Relaxed point defects in Zn2Ti3O8 (P4332)

Each is one defect in a periodic cell, named by the atoms that it adds and removes. Nearby atoms may have rearranged, and its site needn't be the most stable one. Unless it was free, the lattice is the bulk crystal's, which may come from another functional.

N in place of one O atom (NO63Ti24Zn16, charge +1), loosely relaxed in r2SCAN:
104
Lattice="8.3751 8.3751 0 8.3751 0 -8.3751 0 8.3751 -8.3751" pbc="T T T"
Zn 14.614 14.741 -14.697
Zn 10.535 10.521 -14.619
Ti 13.758 11.647 -13.664
O 13.494 13.488 -13.718
Ti 7.41 9.491 -13.627
O 7.262 7.491 -13.477
O 11.735 11.645 -13.508
Ti 11.514 13.714 -13.517
N 9.316 10.037 -13.163
O 9.468 11.069 -12.116
O 13.474 11.397 -11.656
O 11.291 13.388 -11.686
Ti 7.274 7.178 -11.641
O 7.473 9.205 -11.587
O 11.414 9.496 -11.541
Ti 11.663 11.428 -11.524
O 7.39 5.335 -11.378
O 9.287 7.342 -11.421
O 5.346 7.397 -11.39
Ti 9.561 9.135 -11.362
Zn 6.345 10.414 -10.525
Zn 14.725 10.414 -10.524
Zn 10.455 6.168 -10.381
Zn 10.409 14.565 -10.416
O 11.23 11.633 -9.667
O 7.17 7.163 -9.569
O 7.519 11.66 -9.59
O 7.462 3.267 -9.521
Ti 5.121 7.314 -9.528
Ti 13.518 7.334 -9.519
O 9.303 9.604 -9.527
Ti 7.198 5.11 -9.417
Ti 7.225 13.516 -9.42
Ti 9.422 3.031 -9.32
O 9.265 5.085 -9.296
O 5.345 5.35 -9.298
O 3.269 7.191 -9.285
O 11.67 7.218 -9.288
O 5.355 9.271 -9.289
O 13.765 9.289 -9.264
O 9.293 13.448 -9.227
Ti 9.405 11.444 -9.106
Zn 8.295 8.296 -8.436
Zn 16.677 8.346 -8.416
Zn 12.429 12.593 -8.372
Zn 12.515 4.246 -8.321
O 9.564 3.295 -7.485
O 7.473 5.356 -7.466
O 9.582 7.205 -7.479
O 5.09 7.467 -7.472
O 13.487 7.482 -7.466
O 7.459 13.732 -7.458
O 1.176 7.235 -7.396
Ti 5.248 9.523 -7.442
Ti 13.649 9.523 -7.42
Ti 9.328 5.247 -7.263
Ti 3.059 7.439 -7.336
Ti 11.426 7.438 -7.329
O 9.502 11.639 -7.342
O 5.057 2.995 -7.212
O 2.967 5.373 -7.188
O 11.394 5.385 -7.193
O 3.281 9.288 -7.225
O 7.198 9.299 -7.191
O 11.676 9.282 -7.194
O 5.166 11.383 -7.218
Ti 9.297 13.708 -7.164
O 7.235 0.958 -7.121
Zn 6.23 6.334 -6.341
Zn 10.556 10.473 -6.162
O 5.078 5.113 -5.363
O 9.568 5.164 -5.418
O 3.255 7.206 -5.377
O 11.643 7.182 -5.367
O 5.386 9.568 -5.386
O 5.394 1.198 -5.345
Ti 5.282 3.264 -5.255
O 1.168 5.164 -5.337
Ti 7.442 9.411 -5.338
O 7.113 3.062 -5.136
O 3.26 3.295 -5.078
Ti 3.136 5.357 -5.114
O 7.209 7.456 -5.085
O 9.286 9.499 -5.084
O 7.216 11.369 -5.118
Zn 8.327 4.265 -4.259
Zn 4.238 0.056 -4.24
Zn 4.271 8.427 -4.248
Zn 0.063 4.126 -4.11
O 3.009 1.181 -3.255
O 5.094 3.021 -3.276
O 3.06 5.097 -3.276
O 7.476 9.278 -3.276
Ti 7.338 7.249 -3.234
Ti 9.54 9.309 -3.125
O 1.196 2.993 -2.994
Ti 3.258 3.136 -3.02
O 7.471 5.39 -2.988
O 5.387 7.451 -2.988
O 9.294 7.464 -3.004
O 0.932 1.182 -1.174
O 3.01 3.264 -1.181
O 7.202 7.182 -1.17
O 5.386 5.368 -0.935

N in place of one O atom (NO63Ti24Zn16, charge +3), loosely relaxed in r2SCAN:
104
Lattice="8.3751 8.3751 0 8.3751 0 -8.3751 0 8.3751 -8.3751" pbc="T T T"
Zn 14.609 14.745 -14.784
Zn 10.64 10.627 -14.625
Ti 7.11 9.355 -13.684
Ti 13.781 11.689 -13.677
O 13.515 13.538 -13.746
Ti 11.546 13.771 -13.592
O 7.232 7.43 -13.47
O 11.771 11.764 -13.484
N 9.991 10.072 -12.733
O 11.153 9.592 -11.971
O 9.669 11.213 -11.885
O 7.527 9.225 -11.653
O 13.498 11.426 -11.653
O 11.43 13.548 -11.661
Ti 7.233 7.062 -11.626
Ti 11.722 11.722 -11.463
O 7.356 5.265 -11.367
O 9.249 7.272 -11.363
O 5.352 7.397 -11.38
Ti 9.357 9.041 -11.174
Zn 14.747 10.42 -10.556
Zn 6.337 10.418 -10.521
Zn 10.451 6.089 -10.363
Zn 10.39 14.634 -10.398
O 7.172 7.139 -9.582
Ti 13.503 7.296 -9.575
O 7.555 11.644 -9.627
O 11.295 11.622 -9.634
O 7.458 3.235 -9.486
Ti 5.119 7.317 -9.501
Ti 7.233 13.502 -9.471
Ti 7.187 5.064 -9.366
O 9.314 9.558 -9.405
Ti 9.422 3 -9.296
O 9.252 5.047 -9.261
O 5.343 5.351 -9.28
O 3.269 7.221 -9.274
O 11.642 7.228 -9.338
O 5.37 9.272 -9.292
O 13.705 9.301 -9.349
O 9.312 13.443 -9.26
Ti 9.435 11.46 -9.121
Zn 8.24 8.242 -8.358
Zn 12.526 4.253 -8.345
Zn 12.456 12.602 -8.318
O 9.561 7.17 -7.464
O 5.083 7.482 -7.47
O 13.459 7.493 -7.527
Ti 13.573 9.531 -7.545
O 7.46 13.728 -7.512
O 9.541 3.257 -7.435
O 7.458 5.331 -7.438
O 1.162 7.23 -7.406
Ti 11.398 7.461 -7.384
Ti 5.248 9.547 -7.443
O 9.507 11.656 -7.361
Ti 3.038 7.447 -7.334
O 11.642 9.311 -7.285
O 5.098 2.992 -7.187
Ti 9.314 5.227 -7.237
O 2.965 5.377 -7.186
O 11.394 5.389 -7.213
O 3.279 9.294 -7.186
O 7.179 9.324 -7.191
O 5.16 11.408 -7.22
Ti 9.29 13.706 -7.178
O 7.168 0.907 -7.148
Zn 6.224 6.357 -6.346
Zn 10.558 10.483 -6.178
O 5.304 1.116 -5.36
O 9.593 5.138 -5.393
O 3.23 7.185 -5.38
O 11.621 7.232 -5.429
O 5.384 9.616 -5.391
Ti 5.297 3.31 -5.251
O 5.106 5.118 -5.343
O 1.165 5.155 -5.342
Ti 7.448 9.442 -5.341
O 7.171 2.899 -5.123
O 3.304 3.282 -5.099
Ti 3.104 5.345 -5.117
O 7.203 7.479 -5.11
O 9.294 9.523 -5.091
O 7.231 11.391 -5.134
Zn 4.313 8.394 -4.355
Zn 8.336 4.187 -4.276
Zn 12.53 8.366 -4.177
Zn 0.085 4.105 -4.109
O 5.111 3.005 -3.296
O 3.055 5.066 -3.283
Ti 7.344 7.239 -3.272
O 7.478 9.28 -3.298
O 3 1.18 -3.23
Ti 9.523 9.319 -3.132
O 1.2 2.991 -2.972
Ti 3.267 3.115 -3.006
O 7.477 5.373 -3.039
O 5.359 7.472 -3.033
O 9.283 7.467 -3.037
O 0.922 1.163 -1.173
O 3.01 3.246 -1.169
O 7.183 7.174 -1.214
O 5.384 5.355 -0.991
Zn 8.285 8.323 -0.061

N in place of one O atom (NO63Ti24Zn16, atomic moments summing to 0.7 μB), loosely relaxed in r2SCAN:
104
Lattice="8.3751 8.3751 0 8.3751 0 -8.3751 0 8.3751 -8.3751" pbc="T T T"
Zn 14.59 14.703 -14.729
Zn 10.533 10.51 -14.621
Ti 7.351 9.368 -13.707
O 13.474 13.469 -13.732
Ti 13.716 11.622 -13.618
O 7.208 7.446 -13.473
N 9.295 9.59 -13.486
O 11.672 11.655 -13.473
Ti 11.51 13.704 -13.509
Zn 8.431 12.493 -12.514
O 13.471 11.401 -11.657
O 11.393 13.468 -11.665
Ti 7.318 7.218 -11.6
O 7.454 9.253 -11.636
O 11.397 9.544 -11.586
Ti 9.541 9.294 -11.471
O 7.442 5.368 -11.38
O 5.364 7.43 -11.379
O 9.291 7.454 -11.418
O 9.563 11.353 -11.39
Ti 11.624 11.5 -11.419
Zn 6.336 10.417 -10.527
Zn 14.708 10.412 -10.528
Zn 10.417 6.215 -10.422
Zn 10.414 14.599 -10.425
O 7.188 7.181 -9.57
O 11.372 11.646 -9.571
O 7.465 11.664 -9.551
O 7.463 3.274 -9.54
Ti 5.124 7.324 -9.526
Ti 13.498 7.32 -9.538
O 9.294 9.571 -9.521
Ti 7.222 5.116 -9.422
Ti 7.229 13.511 -9.431
Ti 9.429 3.04 -9.333
O 9.275 5.095 -9.295
O 5.374 5.369 -9.306
O 3.279 7.21 -9.294
O 11.652 7.204 -9.295
O 5.356 9.279 -9.289
O 13.712 9.284 -9.296
Ti 9.421 11.416 -9.32
O 9.279 13.479 -9.286
Zn 8.311 8.307 -8.422
Zn 4.125 4.245 -8.321
Zn 12.507 4.242 -8.326
O 9.566 3.288 -7.494
O 7.471 5.344 -7.47
O 9.562 7.184 -7.452
O 5.097 7.467 -7.474
O 13.457 7.464 -7.479
Ti 13.589 9.526 -7.454
O 9.541 11.663 -7.474
O 7.471 13.734 -7.473
O 1.189 7.207 -7.444
Ti 5.243 9.529 -7.441
Ti 3.042 7.439 -7.338
Ti 11.41 7.426 -7.333
O 7.151 0.9 -7.193
O 5.115 2.999 -7.2
Ti 9.323 5.228 -7.234
O 2.998 5.385 -7.194
O 11.375 5.374 -7.196
O 3.292 9.287 -7.244
O 7.193 9.304 -7.187
O 11.636 9.277 -7.224
O 5.127 11.378 -7.202
Ti 9.318 13.619 -7.231
Zn 6.232 6.334 -6.341
Zn 10.52 10.524 -6.234
O 5.326 1.191 -5.377
O 1.185 5.123 -5.382
O 5.101 5.092 -5.359
O 9.555 5.105 -5.384
O 3.256 7.197 -5.38
O 11.626 7.18 -5.378
O 5.372 9.565 -5.383
Ti 7.431 9.425 -5.339
Ti 5.342 3.242 -5.24
O 7.187 2.976 -5.106
O 3.279 3.286 -5.105
Ti 3.145 5.34 -5.139
O 7.209 7.466 -5.098
O 9.279 9.54 -5.102
O 7.19 11.379 -5.119
Zn 4.221 0.041 -4.238
Zn 4.245 8.436 -4.247
Zn 0.057 4.136 -4.139
O 2.995 1.184 -3.26
O 5.093 3.023 -3.283
O 3.029 5.1 -3.293
Ti 7.328 7.222 -3.252
O 7.466 9.28 -3.286
Ti 3.246 3.14 -3.053
Ti 9.521 9.317 -3.144
O 1.189 3.001 -3.009
O 7.453 5.375 -3.015
O 5.37 7.437 -3.01
O 9.286 7.47 -3.03
O 0.925 1.189 -1.187
O 3.009 3.266 -1.205
O 7.184 7.189 -1.198
O 5.377 5.369 -0.937
Zn 8.308 8.325 -0.059

N in place of one O atom (NO63Ti24Zn16, charge +2, atomic moments summing to 0.8 μB), loosely relaxed in r2SCAN:
104
Lattice="8.3751 8.3751 0 8.3751 0 -8.3751 0 8.3751 -8.3751" pbc="T T T"
Zn 10.424 10.374 -14.708
Zn 14.541 14.669 -14.705
Ti 7.358 9.389 -13.776
O 13.349 13.383 -13.719
Ti 13.838 11.551 -13.555
O 7.148 7.446 -13.461
O 9.192 9.476 -13.486
Ti 11.519 13.938 -13.548
N 11.488 10.835 -13.096
Zn 8.461 12.483 -12.494
O 11.452 9.843 -12.134
O 11.441 13.522 -11.67
Ti 7.327 7.178 -11.617
O 7.46 9.305 -11.629
O 13.53 11.477 -11.615
Ti 9.338 9.37 -11.546
O 7.464 5.359 -11.379
O 5.385 7.433 -11.369
O 9.307 7.519 -11.416
O 9.633 11.398 -11.325
Ti 11.718 11.736 -11.229
Zn 6.295 10.444 -10.492
Zn 14.756 10.387 -10.518
Zn 10.395 6.232 -10.433
Zn 10.379 14.607 -10.383
O 7.203 7.166 -9.573
O 9.328 9.547 -9.578
O 7.487 3.274 -9.538
Ti 5.145 7.309 -9.515
Ti 13.531 7.312 -9.522
O 7.467 11.637 -9.517
Ti 7.24 5.111 -9.401
O 11.394 11.595 -9.436
Ti 7.222 13.489 -9.417
Ti 9.443 3.028 -9.331
O 9.299 5.096 -9.262
O 5.391 5.353 -9.297
O 3.3 7.169 -9.295
O 11.645 7.253 -9.328
O 5.354 9.278 -9.277
O 13.718 9.281 -9.303
Ti 9.409 11.392 -9.27
O 9.274 13.448 -9.264
Zn 8.318 8.316 -8.445
Zn 12.511 4.239 -8.29
Zn 4.167 4.267 -8.248
O 9.57 3.269 -7.471
O 1.178 7.181 -7.46
O 5.109 7.462 -7.464
O 13.438 7.47 -7.474
Ti 13.581 9.55 -7.462
O 7.44 13.721 -7.455
O 7.489 5.324 -7.447
O 9.55 7.181 -7.443
Ti 3.027 7.39 -7.353
Ti 11.383 7.491 -7.437
Ti 5.22 9.51 -7.444
O 9.493 11.646 -7.435
O 3.28 9.234 -7.285
O 11.635 9.321 -7.269
O 7.174 0.921 -7.224
O 5.158 3.006 -7.18
Ti 9.329 5.215 -7.223
O 2.979 5.36 -7.178
O 11.4 5.426 -7.159
O 7.196 9.304 -7.203
Ti 9.288 13.607 -7.206
O 5.019 11.352 -7.101
Zn 6.237 6.318 -6.345
Zn 10.539 10.544 -6.219
O 5.359 1.197 -5.388
O 9.647 5.043 -5.362
O 1.177 5.133 -5.364
O 3.235 7.183 -5.39
O 11.599 7.321 -5.365
Ti 7.493 9.355 -5.369
O 5.432 9.564 -5.356
O 5.098 5.108 -5.346
Ti 5.364 3.269 -5.222
O 7.2 2.991 -5.108
O 3.292 3.291 -5.09
Ti 3.128 5.325 -5.128
O 7.231 7.443 -5.101
O 9.317 9.525 -5.101
O 7.245 11.386 -5.145
Zn 4.37 8.29 -4.351
Zn 4.281 0.113 -4.188
Zn 0.096 4.131 -4.12
O 5.102 3.036 -3.276
O 3.017 5.105 -3.279
O 7.49 9.269 -3.301
O 3.011 1.197 -3.227
Ti 7.357 7.206 -3.237
Ti 9.546 9.317 -3.135
O 1.201 2.995 -2.993
Ti 3.256 3.157 -3.028
O 7.466 5.361 -2.999
O 5.382 7.436 -2.996
O 9.295 7.459 -3.03
O 0.94 1.181 -1.181
O 3.019 3.272 -1.181
O 7.188 7.174 -1.194
O 5.37 5.364 -0.92
Zn 8.322 8.308 -0.07

N in place of one O atom (NO127Ti48Zn32, charge -1), relaxed in r2SCAN:
208
Lattice="8.3751 -8.3751 -8.3751 8.3751 8.3751 -8.3751 8.3751 -8.3751 8.3751" pbc="T T T"
O 15.576 -0.939 -13.454
Zn 12.62 0.051 -12.616
Zn 16.802 -4.234 -12.508
O 19.775 -3.272 -11.659
O 15.839 0.899 -11.65
Ti 15.725 -1.148 -11.621
O 13.465 3.018 -11.646
Ti 11.621 -5.235 -11.419
Ti 19.991 -5.229 -11.413
O 15.812 -3.009 -11.37
O 13.737 -0.932 -11.369
O 17.65 -0.925 -11.397
Ti 11.622 3.139 -11.416
Zn 14.715 2.031 -10.526
Zn 10.424 -2.145 -10.417
Zn 18.783 -2.14 -10.413
Zn 10.418 6.229 -10.413
O 17.681 -7.187 -9.56
O 11.387 -5.117 -9.57
O 19.755 -5.114 -9.565
O 15.558 -1.196 -9.55
O 11.379 3.26 -9.564
O 15.841 -5.097 -9.533
Ti 13.513 -1.05 -9.532
Ti 15.596 -3.243 -9.424
Ti 9.429 -5.334 -9.321
Ti 17.796 -5.335 -9.317
O 17.657 -3.284 -9.28
O 13.748 -3.011 -9.302
O 11.661 -1.166 -9.28
O 13.727 0.911 -9.276
Ti 9.424 3.039 -9.317
O 9.285 5.094 -9.282
Zn 16.698 -0.058 -8.434
Zn 12.508 -4.138 -8.316
O 9.566 -5.087 -7.483
O 17.915 -5.103 -7.469
O 7.478 -3.026 -7.464
O 15.847 -3.028 -7.459
O 13.47 -0.906 -7.462
O 9.542 3.279 -7.468
O 7.475 5.356 -7.461
Ti 13.618 -7.222 -7.437
Ti 21.998 -7.226 -7.417
O 9.568 -1.184 -7.441
Ti 13.611 1.145 -7.43
Ti 11.421 -9.308 -7.332
Ti 19.784 -9.312 -7.331
Ti 11.418 -0.948 -7.322
O 11.671 -7.463 -7.24
O 20.009 -7.474 -7.227
O 23.91 -7.453 -7.201
O 15.578 -7.448 -7.184
O 13.508 -5.375 -7.197
O 21.866 -5.374 -7.203
Ti 9.33 -3.143 -7.223
Ti 17.694 -3.143 -7.222
O 11.382 -3 -7.188
O 7.196 0.928 -7.184
O 11.653 0.904 -7.206
O 15.566 0.924 -7.18
O 13.493 2.997 -7.189
Ti 9.325 5.24 -7.227
Zn 22.974 -10.408 -6.336
Zn 14.608 -2.037 -6.336
Zn 10.51 -6.249 -6.216
Zn 18.901 -6.233 -6.227
Zn 10.526 2.15 -6.227
O 11.65 -9.56 -5.376
O 20.003 -9.565 -5.37
O 13.754 -7.187 -5.377
O 22.067 -7.173 -5.389
O 9.563 -3.264 -5.375
O 13.484 -3.279 -5.352
O 17.932 -3.257 -5.376
O 11.636 -1.197 -5.367
O 5.378 1.183 -5.372
O 13.749 1.186 -5.368
O 9.562 5.121 -5.377
Ti 7.496 -7.333 -5.322
Ti 15.809 -7.327 -5.335
Ti 7.434 1.044 -5.335
Ti 5.341 -5.164 -5.24
Ti 13.714 -5.126 -5.232
Ti 5.338 3.244 -5.238
Ti 11.52 -11.407 -5.133
Ti 19.887 -11.412 -5.139
O 15.588 -9.289 -5.091
N 9.311 -7.257 -5.12
O 17.658 -7.215 -5.093
O 7.175 -5.351 -5.112
O 15.568 -5.373 -5.119
O 11.674 -5.095 -5.097
O 20.016 -5.094 -5.088
Ti 11.521 -3.052 -5.12
O 7.214 -0.915 -5.093
O 15.589 -0.911 -5.087
O 9.283 1.163 -5.1
O 7.188 3.004 -5.118
O 11.657 3.284 -5.094
Zn 12.616 -8.309 -4.237
Zn 4.243 0.05 -4.241
Zn 12.615 0.048 -4.239
Zn 8.441 -4.259 -4.132
Zn 16.807 -4.242 -4.132
O 19.776 -11.654 -3.286
O 15.842 -7.469 -3.277
Ti 9.541 -7.428 -3.254
O 13.489 -5.335 -3.276
O 11.406 -3.275 -3.28
O 19.776 -3.276 -3.279
O 7.472 0.904 -3.282
O 11.375 1.185 -3.26
O 5.095 3.021 -3.279
O 13.466 3.026 -3.273
Ti 15.703 -9.524 -3.243
O 11.425 -7.18 -3.206
O 19.747 -7.195 -3.25
Ti 7.335 -1.158 -3.244
Ti 15.703 -1.149 -3.236
Ti 17.902 -7.431 -3.137
Ti 9.528 0.943 -3.14
O 15.821 -11.373 -3.005
O 13.747 -9.308 -2.996
O 17.662 -9.28 -3.02
O 9.583 -5.372 -2.993
O 17.934 -5.376 -2.996
Ti 11.634 -5.255 -3.024
O 7.456 -3.003 -3.008
O 15.825 -2.997 -3.002
O 5.376 -0.935 -3
O 9.292 -0.905 -3.025
O 13.748 -0.934 -2.998
O 9.561 3.002 -3.003
Zn 6.342 2.04 -2.151
Zn 14.714 -6.332 -2.144
Zn 14.705 2.038 -2.139
Zn 10.412 -2.16 -2.038
O 17.684 -15.559 -1.181
O 15.843 -13.468 -1.164
O 15.566 -9.563 -1.185
O 17.68 -7.186 -1.177
O 7.463 -5.099 -1.169
O 11.391 -5.117 -1.181
O 15.84 -5.089 -1.157
O 7.194 -1.189 -1.191
O 15.565 -1.183 -1.185
Ti 13.507 -9.424 -1.148
O 9.301 -7.183 -1.145
Ti 5.14 -1.054 -1.149
Ti 13.501 -1.038 -1.145
Ti 15.605 -11.62 -1.044
Ti 9.426 -5.382 -0.953
Ti 7.243 -3.256 -1.046
Ti 15.6 -3.238 -1.042
O 17.66 -11.651 -0.913
O 13.756 -11.381 -0.93
O 11.661 -9.546 -0.907
O 13.734 -7.467 -0.901
O 9.279 -3.277 -0.903
O 5.386 -3.007 -0.93
O 13.755 -3.005 -0.926
O 3.291 -1.165 -0.914
O 11.654 -1.168 -0.916
O 5.364 0.908 -0.909
O 13.712 0.907 -0.91
Zn 16.699 -8.433 -0.051
Zn 8.327 -0.059 -0.055
Zn 16.693 -0.042 -0.039
Zn 12.508 -12.507 0.054
Zn 4.14 -4.134 0.051
Zn 12.511 -4.13 0.059
O 9.565 -9.56 0.936
O 13.475 -9.287 0.911
Ti 13.611 -7.231 0.947
O 9.542 -5.098 0.905
O 7.469 -3.032 0.913
O 1.2 -1.185 0.914
O 9.562 -1.188 0.93
O 5.104 -0.909 0.905
O 13.46 -0.913 0.905
Ti 11.413 -9.324 1.051
Ti 9.321 -3.155 1.139
O 11.376 -11.377 1.187
O 11.656 -7.474 1.168
O 13.497 -5.381 1.182
O 3.007 -2.999 1.186
O 11.375 -3.004 1.188
Zn 14.604 -10.429 2.047
Zn 6.232 -2.043 2.04
Zn 10.519 -6.229 2.142
O 13.466 -11.67 3.019
O 11.634 -9.568 3.006
Ti 7.43 -7.33 3.041
O 5.103 -3.285 3.027
O 9.559 -3.26 2.997
O 13.473 -3.286 3.018
Ti 5.339 -5.134 3.143
Ti 11.527 -11.422 3.245
O 9.28 -7.212 3.279
O 7.187 -5.371 3.26
O 11.657 -5.1 3.279
Zn 8.432 -4.24 4.24
O 7.468 -7.466 5.1
O 11.375 -7.195 5.118
Ti 9.526 -7.431 5.238
O 9.289 -9.279 5.354
O 9.565 -5.374 5.372

One Zn vacancy (O64Ti24Zn15), relaxed in r2SCAN:
103
Lattice="-8.3751 -8.3751 0 0 8.3751 8.3751 -8.3751 0 -8.3751" pbc="T T T"
O -14.661 -7.644 -6.39
Zn -10.506 -2.048 -6.374
Ti -9.278 1.018 -5.459
O -11.621 -3.28 -5.393
O -7.295 0.863 -5.408
Ti -11.48 -5.115 -5.254
Ti -13.618 -3.051 -5.11
O -9.573 -0.911 -5.099
O -13.408 -5.012 -5.034
Zn -8.275 4.087 -4.181
Zn -8.347 -4.234 -4.076
O -9.133 0.947 -3.407
O -11.64 -5.372 -3.275
O -13.727 -3.225 -3.258
O -5.326 1.166 -3.283
Ti -9.428 -1.123 -3.244
Ti -13.479 -5.219 -3.108
Ti -7.129 0.899 -3.075
O -7.15 2.946 -3.06
O -9.346 -2.947 -3.005
O -7.458 -0.93 -3.024
O -11.395 -0.838 -2.961
Zn -10.342 2.021 -2.256
Zn -10.403 -6.311 -2.126
Zn -6.316 -2.173 -2.052
Zn -14.69 -2.11 -1.98
O -9.33 -5.01 -1.174
O -9.575 -1.109 -1.196
Ti -3.23 -1.072 -1.178
O -7.349 1.168 -1.216
O -9.241 3.244 -1.217
O -5.35 3.311 -1.219
Ti -11.721 -0.944 -1.132
Ti -9.543 5.077 -1.08
Ti -9.546 -3.163 -1.014
Ti -7.257 3.07 -0.982
Ti -7.363 -5.29 -0.89
O -7.499 -3.232 -0.929
O -5.064 -1.197 -0.935
O -3.014 0.893 -0.936
O -11.333 0.98 -0.917
O -7.464 5.057 -0.928
O -11.413 -2.862 -0.845
O -13.547 -1.004 -0.814
Zn -8.337 -0.084 -0.093
Zn -4.259 -4.155 0.071
Zn -4.259 4.295 0.063
O -7.343 -5.011 0.872
O -9.299 -2.909 0.913
O -7.137 -1.163 0.923
O -3.247 -0.916 0.864
Ti -3.163 1.149 0.895
Ti -11.15 1.195 0.927
O -7.165 3.225 0.868
O -9.316 5.242 0.887
O -7.327 7.055 0.898
Ti -5.316 -0.986 1.043
O -11.81 -0.654 0.991
O -5.074 0.883 1.147
O -1.167 0.926 1.115
O -3.274 2.994 1.145
Ti -7.438 -3.171 1.169
O -5.387 -3.014 1.184
Ti -13.918 -0.893 1.236
O -9.372 0.996 1.192
O -11.645 2.963 1.163
Ti -7.487 5.153 1.161
O -5.421 5.452 1.199
Zn -10.593 -1.945 2.023
Zn -6.204 2.11 2.142
O -11.347 1.188 2.937
O -2.938 1.172 2.946
O -7.186 -3.201 3.017
O -5.062 -1.194 2.981
O -7.2 5.045 3.001
O -3.263 5.071 2.957
Ti -2.995 3.238 3.107
O -5.095 7.109 3.092
Ti -9.268 1.113 3.177
O -1.143 2.965 3.193
Ti -5.242 5.258 3.241
O -9.549 -0.879 3.284
O -7.438 1.169 3.306
O -9.574 3.005 3.304
O -5.061 3.25 3.259
Zn -12.457 0.064 4.093
Zn -4.11 0.071 4.082
Ti -9.397 -1.204 5.107
O -9.273 0.915 5.109
O -5.351 1.168 5.131
O -3.264 2.997 5.054
O -5.335 5.062 5.088
Ti -7.184 0.952 5.287
O -0.916 5.337 5.325
O -7.462 -0.896 5.376
O -7.168 2.997 5.363
Ti -5.12 3.126 5.365
O -2.977 7.434 5.357
O -7.465 1.217 7.195
O -5.386 3.254 7.194
O -1.177 7.13 7.163
O -2.998 5.324 7.418
Zn -0.048 8.298 8.265

One interstitial H atom (HO64Ti24Zn16, charge -1), relaxed in r2SCAN:
105
Lattice="8.3751 8.3751 0 8.3751 0 -8.3751 0 8.3751 -8.3751" pbc="T T T"
Zn 8.463 8.463 -16.663
H 9.426 9.434 -15.696
Zn 10.399 10.398 -14.726
Zn 14.597 14.698 -14.709
O 13.447 13.44 -13.754
Ti 7.384 9.423 -13.658
Ti 13.678 11.591 -13.64
O 7.186 7.457 -13.459
O 11.6 11.599 -13.525
Ti 11.484 13.68 -13.535
O 9.213 9.55 -13.355
Zn 8.43 12.526 -12.496
O 13.438 11.37 -11.678
O 11.37 13.447 -11.687
Ti 7.314 7.214 -11.617
O 7.417 9.26 -11.604
O 11.358 9.532 -11.616
Ti 9.499 9.307 -11.489
O 7.411 5.366 -11.401
O 5.349 7.41 -11.384
O 9.267 7.455 -11.394
O 9.543 11.374 -11.364
Ti 11.589 11.484 -11.446
Zn 6.331 10.445 -10.492
Zn 14.698 10.417 -10.529
Zn 10.445 6.257 -10.42
Zn 10.416 14.595 -10.428
O 7.459 3.29 -9.563
O 7.177 7.177 -9.573
O 11.382 11.623 -9.588
Ti 5.132 7.313 -9.537
Ti 13.548 7.364 -9.491
O 9.282 9.572 -9.534
O 7.464 11.689 -9.524
Ti 9.428 3.091 -9.369
Ti 7.213 5.131 -9.437
Ti 7.259 13.55 -9.387
O 9.26 5.145 -9.333
O 5.365 5.347 -9.341
O 3.291 7.183 -9.292
O 11.688 7.226 -9.285
O 5.355 9.267 -9.294
O 13.717 9.315 -9.26
Ti 9.422 11.417 -9.319
O 9.304 13.464 -9.275
Zn 8.309 8.309 -8.44
Zn 4.139 4.215 -8.342
Zn 12.527 4.253 -8.319
O 9.554 3.393 -7.539
O 7.456 5.355 -7.483
O 1.262 7.084 -7.45
O 9.572 7.215 -7.466
O 5.147 7.416 -7.49
O 9.564 11.636 -7.473
O 13.461 7.474 -7.445
Ti 5.259 9.498 -7.443
Ti 13.589 9.54 -7.402
O 7.492 13.718 -7.435
Ti 9.308 5.261 -7.252
Ti 3.094 7.382 -7.325
Ti 11.417 7.431 -7.328
O 5.118 3.016 -7.17
O 3.054 5.328 -7.161
O 11.375 5.386 -7.207
O 3.392 9.213 -7.2
O 7.214 9.283 -7.178
O 11.635 9.278 -7.186
O 5.132 11.357 -7.217
Ti 9.349 13.59 -7.209
O 7.082 0.92 -7.114
Zn 6.259 6.33 -6.306
Zn 10.539 10.54 -6.213
O 1.205 5.119 -5.358
O 9.532 5.132 -5.393
O 3.288 7.182 -5.358
O 11.62 7.162 -5.367
O 5.385 9.544 -5.376
O 5.328 1.214 -5.321
O 5.124 5.106 -5.312
Ti 7.431 9.423 -5.333
Ti 5.341 3.26 -5.216
O 7.182 3.016 -5.089
O 3.296 3.296 -5.079
Ti 3.159 5.341 -5.115
O 7.224 7.466 -5.062
O 9.277 9.566 -5.117
O 7.161 11.383 -5.129
Zn 4.217 0.032 -4.236
Zn 0.031 4.14 -4.159
Zn 4.254 8.432 -4.224
O 3.017 1.205 -3.258
O 5.106 3.062 -3.253
O 3.063 5.121 -3.268
O 7.475 9.305 -3.288
Ti 7.363 7.26 -3.202
Ti 9.541 9.347 -3.162
O 1.214 3.055 -3.048
Ti 3.259 3.157 -3.035
O 7.477 5.412 -2.975
O 5.4 7.477 -2.964
O 9.315 7.489 -3.035
O 0.924 1.261 -1.294
O 3.018 3.286 -1.193
O 7.251 7.25 -1.126
O 5.41 5.4 -0.899
